Relaxed structures from a DFT study of interstitial H near the interface of amorphous Al2O3 on amorphous InGaZn4O7

They can include metastable forms and reference structures, such as a clean host or a free molecule. Learned potentials proposed many of the starting structures, and made any amorphous part.

A periodic cell (Al104Ga22HIn22O310Zn88, charge -1), relaxed in HSE06:
547
Lattice="11 11 0 -11 11 0 0 0 25.5228" pbc="T T T"
Zn 3.593 4.384 0.027
Al -7.365 12.353 0.04
Al 3.63 12.351 0.035
Zn 3.58 15.398 0.038
Zn 0.573 1.355 0.167
O -2.423 7.781 0.173
Zn 0.571 12.344 0.189
O -5.466 14.878 0.155
O 5.524 14.883 0.166
O -2.423 18.766 0.17
Al -0.297 4.597 0.307
Zn 2.297 6.933 0.288
Zn -5.897 8.661 0.339
Al -0.281 15.6 0.345
Zn -0.459 7.919 0.427
Zn 5.099 8.636 0.359
Zn 2.267 17.992 0.353
Zn -0.464 18.917 0.404
Ga -4.34 11.515 0.482
Ga 6.656 11.503 0.493
O -3.996 9.743 0.561
O 7.018 9.735 0.566
In -3.414 5.844 0.66
In -3.414 16.832 0.652
O 3.208 8.828 0.758
O -7.782 8.858 0.761
O 3.015 5.613 1.419
O -4.984 7.222 1.402
O 6.024 7.206 1.418
Zn -2.365 13.306 1.423
Zn 8.632 13.304 1.414
O 3.012 16.628 1.421
O -7.03 12.871 1.696
O 3.968 12.861 1.696
O -0.55 1.564 1.815
O -0.55 12.563 1.835
O -3.221 3.981 2.06
O -0.114 4.487 2.09
O 0.857 7.613 2.099
In -3.248 8.469 2.099
In 7.757 8.456 2.101
O -4.122 12.369 2.096
O 6.879 12.361 2.104
O -3.217 14.992 2.062
O -0.108 15.495 2.126
O 0.883 18.616 2.09
In -5.267 14.204 2.26
In 5.731 14.198 2.259
Zn -6.519 6.536 2.37
Zn 4.473 6.53 2.377
Zn 1.369 5.723 2.546
O -2.361 6.591 2.549
Zn -8.62 8.913 2.598
Zn 2.367 8.895 2.589
Zn 1.384 16.722 2.571
O -2.322 17.598 2.554
Zn -0.271 10.904 2.803
Zn 10.721 10.908 2.786
O -1.461 9.371 2.949
O -1.457 20.368 2.941
O -9.314 10.692 3.046
O 1.691 10.681 3.044
Ga -7.938 11.971 3.046
Ga 3.064 11.96 3.048
Zn 0.344 2.814 3.138
Zn 0.347 13.805 3.159
O 4.88 4.881 3.308
O 4.884 15.883 3.3
Zn -0.506 7.707 3.544
Zn -0.507 18.697 3.526
In -2.065 4.833 3.635
O -7.199 7.921 3.616
O 3.799 7.919 3.616
O -4.04 9.59 3.63
O 6.961 9.575 3.631
In -2.054 15.835 3.642
O 2.185 2.458 3.788
O -6.594 11.026 3.843
O 4.41 11.018 3.849
Zn -4.686 11.651 3.848
O 2.189 13.449 3.797
Zn 6.313 11.643 3.853
O 1.959 5.473 4.431
Zn -5.705 8.944 4.438
Zn 5.294 8.936 4.444
O -5.434 13.549 4.357
O 5.551 13.548 4.358
O 1.971 16.468 4.446
In 3.437 3.872 4.63
Ga -2.358 10.013 4.592
Ga 8.642 10.002 4.586
In 3.452 14.863 4.622
O -0.785 3.413 4.667
O -0.784 14.404 4.687
Zn -5.24 5.72 4.836
O -0.724 11.164 4.791
O 10.272 11.159 4.778
Zn -5.24 16.716 4.842
O 0.921 8.381 4.874
O 0.924 19.381 4.862
O -1.044 6.312 5.014
O -1.03 17.307 5.026
Zn 2.609 7.322 5.073
Zn 2.615 18.323 5.077
Zn -9.976 10.328 5.169
Zn 1.016 10.323 5.204
O -3.419 5.018 5.284
O -3.414 16.022 5.285
O -3.327 11.425 5.359
O 7.669 11.41 5.358
O -4.653 7.372 5.558
O 6.344 7.366 5.571
In 0.389 4.839 5.724
Zn -6.745 11.473 5.73
Zn 4.259 11.464 5.735
In 0.395 15.838 5.737
O -2.078 8.63 5.774
O -2.075 19.623 5.773
Ga -2.878 6.864 5.904
Zn -1.581 12.545 5.947
Zn 9.412 12.521 5.945
Ga -2.879 17.862 5.914
O 4.638 4.637 6.086
O 4.64 15.64 6.081
O -5.917 9.743 6.193
O 5.089 9.736 6.201
O -8.599 11.221 6.202
O 2.407 11.227 6.215
In -4.553 14.217 6.187
In 6.445 14.219 6.183
In -0.265 7.94 6.601
In -0.256 18.941 6.59
O 1.797 3.583 6.665
O 1.8 14.59 6.684
O 3.242 7.729 6.847
Zn -4.373 10.805 6.912
Zn 6.631 10.797 6.919
O 3.243 18.731 6.852
Zn 1.509 1.657 7.035
O -5.632 12.458 7.023
O 5.372 12.453 7.028
Zn 1.517 12.667 7.039
O 8.183 13.451 7.14
Zn -5.671 8.14 7.239
Zn 5.322 8.134 7.249
O -2.814 13.46 7.155
O 0.553 6.161 7.41
O 0.556 17.165 7.423
O 0.729 9.476 7.488
Zn -8.24 9.59 7.453
Zn 2.756 9.582 7.461
O 0.737 20.459 7.505
O -0.309 1.457 7.599
O -0.302 12.485 7.606
O -2.269 6.91 7.725
O -2.273 17.909 7.735
Zn 4.679 5.116 7.978
Zn 4.674 16.111 7.971
Zn 2.324 6.779 8.231
O -4.746 15.05 8.19
O 6.244 15.033 8.191
Zn 2.32 17.794 8.242
O -4.247 9.628 8.437
Ga 1.965 3.83 8.523
O -5.406 6.749 8.532
O 6.763 9.641 8.458
Ga 1.96 14.837 8.539
Zn -1.303 2.85 8.551
O 5.59 6.756 8.555
Zn 0.032 10.841 8.646
Zn -6.765 12.193 8.588
Zn 4.231 12.176 8.585
Zn -1.304 13.868 8.571
Zn 0.034 21.824 8.66
Zn -3.7 5.624 8.834
Zn -4.009 13.382 8.818
Zn 6.985 13.357 8.802
Zn -3.697 16.637 8.846
Zn -0.765 5.715 8.947
O -7.166 10.303 8.924
O 3.832 10.294 8.928
O -8.458 13.11 8.881
O 2.555 13.123 8.901
Zn -0.762 16.729 8.959
O 3.104 5.119 9.108
In -2.675 8.514 9.146
O 3.108 16.123 9.118
In 8.331 8.514 9.157
O -2.224 4.458 9.336
O 0.383 4.006 9.405
O 0.386 15.019 9.432
O -2.222 15.479 9.371
O -1.508 10.14 9.687
O 9.501 10.126 9.714
O 2.342 7.743 9.843
O -5.315 12.412 9.938
O 5.681 12.392 9.939
O 2.355 18.735 9.868
Zn -5.311 10.24 10.081
Zn 5.699 10.225 10.108
O 8.548 13.027 10.077
O -2.45 13.058 10.097
O -0.561 7.123 10.256
O -9.828 10.96 10.264
O 1.166 10.97 10.253
O -0.554 18.128 10.276
O -3.469 7.085 10.408
Zn -5.477 7.268 10.396
Zn 5.529 7.256 10.43
O -3.464 18.096 10.428
In -8.154 9.609 10.695
In 2.841 9.605 10.695
Ga -2.448 11.379 10.823
Ga 8.555 11.364 10.847
In -8.854 12.686 10.983
In 2.137 12.688 10.986
Ga -2.589 3.664 11.104
Ga 1.079 7.259 11.052
Ga -2.597 14.697 11.14
Ga 1.083 18.264 11.073
O -6.241 8.834 11.235
Zn 3.459 16.098 11.236
Zn 3.462 5.088 11.264
O 4.75 8.829 11.254
O -3.829 10.371 11.347
Zn 0.394 4.388 11.372
Zn -0.23 9.976 11.385
O 7.175 10.36 11.389
Ga -5.605 13.467 11.415
Ga 5.394 13.462 11.396
O -7.311 14.167 11.444
O -4.412 14.897 11.401
O 6.593 14.883 11.355
Zn 0.382 15.41 11.402
Zn -0.216 20.975 11.418
O 3.695 14.175 11.493
Zn -2.021 6.946 11.726
O -1.415 4.921 11.829
O -7.506 11.31 11.808
O 3.475 11.309 11.819
Zn -2.027 17.945 11.751
O -6.062 6.132 11.94
O -1.418 15.955 11.876
O 1.687 5.762 12.033
O 4.938 6.126 11.972
O 1.187 8.815 12.02
O 0.722 2.653 12.148
O 0.716 13.661 12.15
O 1.698 16.769 12.06
O 1.194 19.811 12.055
O -1.22 11.431 12.169
O 9.791 11.427 12.182
O -1.606 8.66 12.615
O -1.596 19.635 12.665
Zn -4.54 5.29 12.778
O -2.549 2.621 12.876
O -2.534 13.66 12.908
Zn -4.58 16.264 12.885
Zn -6.275 7.842 12.973
Zn 4.71 7.83 13.001
Zn -3.269 9.567 13.006
Ga -0.811 1.981 13.134
Zn 7.727 9.532 13.053
O -5.353 12.616 13.133
O 5.62 12.623 13.132
Ga -0.819 12.975 13.122
Al -6.868 11.536 13.409
Al 4.106 11.523 13.422
O -3.01 6.232 13.602
Zn 0.008 8.6 13.666
O -3.038 17.218 13.684
Zn 0.02 19.573 13.71
Zn -1.35 5.265 13.78
Zn -1.368 16.286 13.843
O 2.971 7.524 13.874
O 3.007 18.531 13.883
Al 1.952 6.065 14.023
Al 2.012 17.07 14.036
O -4.667 8.294 14.099
O 6.302 8.296 14.146
Ga 7.113 13.405 14.108
Ga -3.888 13.455 14.141
Zn 1.561 13.709 14.147
Zn 4.312 14.239 14.081
Zn 1.572 2.689 14.154
O 2.715 4.435 14.224
O 0.154 6.687 14.162
Zn -6.688 14.261 14.189
O 2.745 15.436 14.232
O -6.773 9.974 14.315
O 4.213 9.982 14.345
O -7.811 12.659 14.261
O 3.174 12.662 14.273
O 6.187 15.053 14.337
O 0.232 17.672 14.268
O 0.204 1.233 14.414
O -0.487 3.713 14.384
O 0.192 12.263 14.419
O -0.427 14.766 14.405
O -4.842 15.045 14.439
O -3.783 10.592 14.6
O 7.196 10.611 14.616
O 1.234 9.637 14.807
O 1.242 20.627 14.85
Al -8.143 8.923 14.942
Al 2.838 8.909 14.941
Al -3.427 7.303 14.973
Al -3.517 18.259 15.06
Al -5.215 9.736 15.238
Al 5.77 9.749 15.277
Al 0.377 11.005 15.542
Al -10.638 10.998 15.565
O -3.144 12.854 15.741
O -1.934 7.822 15.827
O 7.804 12.87 15.751
O 1.687 5.978 15.905
O -1.268 10.412 15.935
O 9.712 10.39 15.944
O -2.05 18.806 15.912
Al 0.081 6.736 15.997
Al -2.861 11.149 15.953
Al 8.129 11.162 15.969
O 4.375 16.685 16.016
O 1.863 17.006 16.001
Al -0.262 3.786 16.104
O 4.276 5.688 16.092
Al -0.209 14.782 16.122
Al 2.989 15.428 16.148
Al 5.905 15.75 16.058
Al 0.232 17.689 16.085
Al 2.865 4.497 16.164
O -4.126 6.333 16.246
O -6.47 14.205 16.202
O 4.593 14.23 16.162
O 1.463 3.251 16.253
O 1.523 14.257 16.261
O -4.288 17.35 16.331
Al -5.193 15.713 16.359
O -0.967 5.416 16.544
O -5.671 11.117 16.518
O -7.823 8.411 16.588
O 3.159 8.425 16.585
O 5.339 11.162 16.562
O -0.853 16.418 16.632
O -4.653 8.85 16.675
O 6.34 8.9 16.73
O -3.632 4.114 16.992
O 0.318 8.193 17.04
Al -1.269 8.975 16.966
O 0.932 11.53 17.04
O -3.499 15.118 16.98
Al -1.291 19.944 16.977
O -10.121 11.55 17.068
Al -6.154 12.731 17.107
Al 4.843 12.772 17.124
O 0.319 19.18 17.066
O -1.166 2.874 17.239
O -1.091 13.861 17.253
Al 3.512 17.489 17.4
Al 1.607 2.006 17.531
Al -2.502 5.359 17.519
Al 3.525 6.5 17.506
Al 1.624 12.994 17.526
Al -2.995 13.487 17.5
Al 7.966 13.502 17.526
Al -2.401 16.331 17.604
O -3.234 10.929 17.691
O 7.758 11.03 17.721
Al -4.576 7.445 17.801
Al 1.899 8.664 17.807
Al 1.912 19.64 17.824
O 2.906 4.796 17.939
Al 6.446 7.471 17.851
Al -4.909 10.214 17.938
O -7.728 12.506 17.922
O 3.288 12.525 17.946
O 3.086 15.727 17.931
Al 6.109 10.251 17.986
O -4.751 13.178 18.151
O 6.166 13.312 18.223
H -5.695 15.398 18.222
O -5.981 6.565 18.436
O -3.225 6.593 18.577
O 4.973 6.749 18.555
O 2.373 7.228 18.633
O -3.212 17.556 18.599
O 2.413 18.188 18.62
O -1.487 9.418 18.671
O -1.508 20.433 18.677
O -8.819 10.023 18.826
O 2.193 10.036 18.839
O 1.069 2.935 18.928
O 1.121 13.933 18.929
Al -0.81 3.084 19.098
O -1.841 4.579 19.08
O -4.97 8.808 19.067
O 6.128 8.871 19.136
O -2.162 12.86 19.054
O 8.796 12.9 19.097
Al -0.776 14.052 19.108
Al -2.04 11.115 19.224
Al 8.96 11.143 19.248
Al -7.693 11.316 19.22
Al 3.321 11.324 19.247
O -1.782 15.563 19.151
O -5.944 11.069 19.258
O 5.077 11.113 19.317
Al 2.478 4.189 19.502
Al -5.303 14.264 19.473
Al 2.522 15.176 19.477
Al 5.744 14.099 19.724
O -4.55 4.695 20.054
O 1.119 5.315 20.085
Al -2.811 5.628 20.144
Al -5.797 5.947 20.081
Al 5.225 5.911 20.097
Al -0.983 8.503 20.075
O -7.106 14.117 20.081
O 3.95 14.116 20.103
O 1.162 16.281 20.083
Al -0.996 19.502 20.074
O 0.734 8.414 20.198
O -4.466 15.721 20.225
Al -2.807 16.6 20.204
O 0.732 19.398 20.162
Al 2.034 6.967 20.341
O -0.313 11.24 20.261
O 10.679 11.257 20.271
Al 2.047 17.954 20.334
Al -9.823 10.137 20.426
Al 1.185 10.143 20.429
O -1.654 6.993 20.466
O -3.239 10.823 20.532
O -1.677 18.005 20.485
O 3.58 5.59 20.642
Al 5.081 8.63 20.556
Al -5.92 8.671 20.558
O 7.774 10.834 20.569
O 3.588 16.591 20.641
Al -4.895 11.397 20.73
Al 6.107 11.337 20.838
O -8.548 11.404 20.765
O 2.455 11.416 20.793
O -0.433 14.002 20.946
O -0.483 3.047 20.951
O -7.652 8.348 20.966
O 3.338 8.344 20.975
O -5.072 13.119 20.955
O 5.897 13.058 21.143
O -5.126 7.175 21.188
O 5.865 7.161 21.219
Al 0.539 4.393 21.431
Al 0.599 15.334 21.425
O -1.502 9.196 21.638
O -5.651 10.038 21.616
Al -0.242 1.444 21.664
O 5.315 9.989 21.657
Al -0.229 12.403 21.673
O -1.464 20.198 21.656
Al -6.617 13.634 21.754
Al 4.25 13.64 21.846
O -2.644 5.557 22.015
O 2.225 14.753 22.05
O 2.136 3.816 22.052
O 1.849 6.653 22.143
O -2.559 16.558 22.078
O 1.863 17.65 22.137
Al -1.968 7.304 22.184
Al -2.609 10.511 22.208
Al 8.421 10.5 22.233
Al -1.954 18.299 22.21
O -10.026 10.075 22.355
O 0.932 10.113 22.37
Al 3.285 5.33 22.497
Al -8.611 11.34 22.546
O -1.743 12.13 22.522
O 9.258 12.137 22.538
Al 3.307 16.343 22.504
Al 2.36 11.328 22.584
Al -7.994 8.085 22.732
Al 3.002 8.068 22.737
O -6.989 12.173 22.705
O 3.965 12.158 22.777
O -6.272 15.067 22.803
O 4.73 15.085 22.818
O 1.098 1.618 22.914
O 1.084 12.63 22.945
O -0.243 4.866 22.961
O -3.352 7.921 23.025
O 7.649 7.935 23.023
O 6.858 11.325 23.013
O -4.143 11.366 23.002
O -0.16 15.786 22.978
Al -5.009 7.222 23.078
Al 5.985 7.219 23.083
O -6.768 6.835 23.158
O 4.219 6.822 23.179
Al -2.057 4.609 23.34
O -0.561 7.519 23.265
Al -5.896 10.619 23.336
O -0.534 18.498 23.276
Al -0.392 9.331 23.367
Al 5.082 10.572 23.375
O -3.412 14.385 23.415
O 7.564 14.386 23.404
Al -1.997 15.573 23.366
Al -0.363 20.317 23.357
O -7.715 9.879 23.464
O 3.263 9.855 23.477
Al 0.815 6.378 23.636
Al -3.064 12.668 23.556
Al 7.915 12.667 23.551
Al 0.853 17.363 23.647
Al 1.673 3.268 23.75
Al 1.654 14.28 23.774
O -2.043 9.963 23.881
O 8.985 9.951 23.897
Al -4.943 15.218 23.985
Al 6.05 15.219 24.005
O 2.299 5.105 24.101
O -5.23 8.892 24.059
O 5.764 8.874 24.084
O 2.305 16.102 24.085
O -4.455 5.879 24.219
O 1.939 7.889 24.2
O -4.459 16.88 24.222
O 1.972 18.886 24.206
Al -3.293 8.9 24.544
Al 7.714 8.899 24.549
O -7.978 13.73 24.757
O 3.019 13.742 24.771
Al -8.859 9.59 24.98
Al 2.124 9.575 24.992
O 0.397 3.174 25.06
O -1.92 4.758 25.122
O 0.301 9.556 25.077
O -5.936 11.438 25.061
O 5.057 11.415 25.08
O 0.413 14.173 25.113
O -1.893 15.75 25.14
O 0.321 20.547 25.068
O -2.945 12.478 25.279
O 8.028 12.483 25.274
O 0.359 6.169 25.409
O 0.375 17.164 25.417
O -8.809 11.327 25.514
O 2.188 11.319 25.51
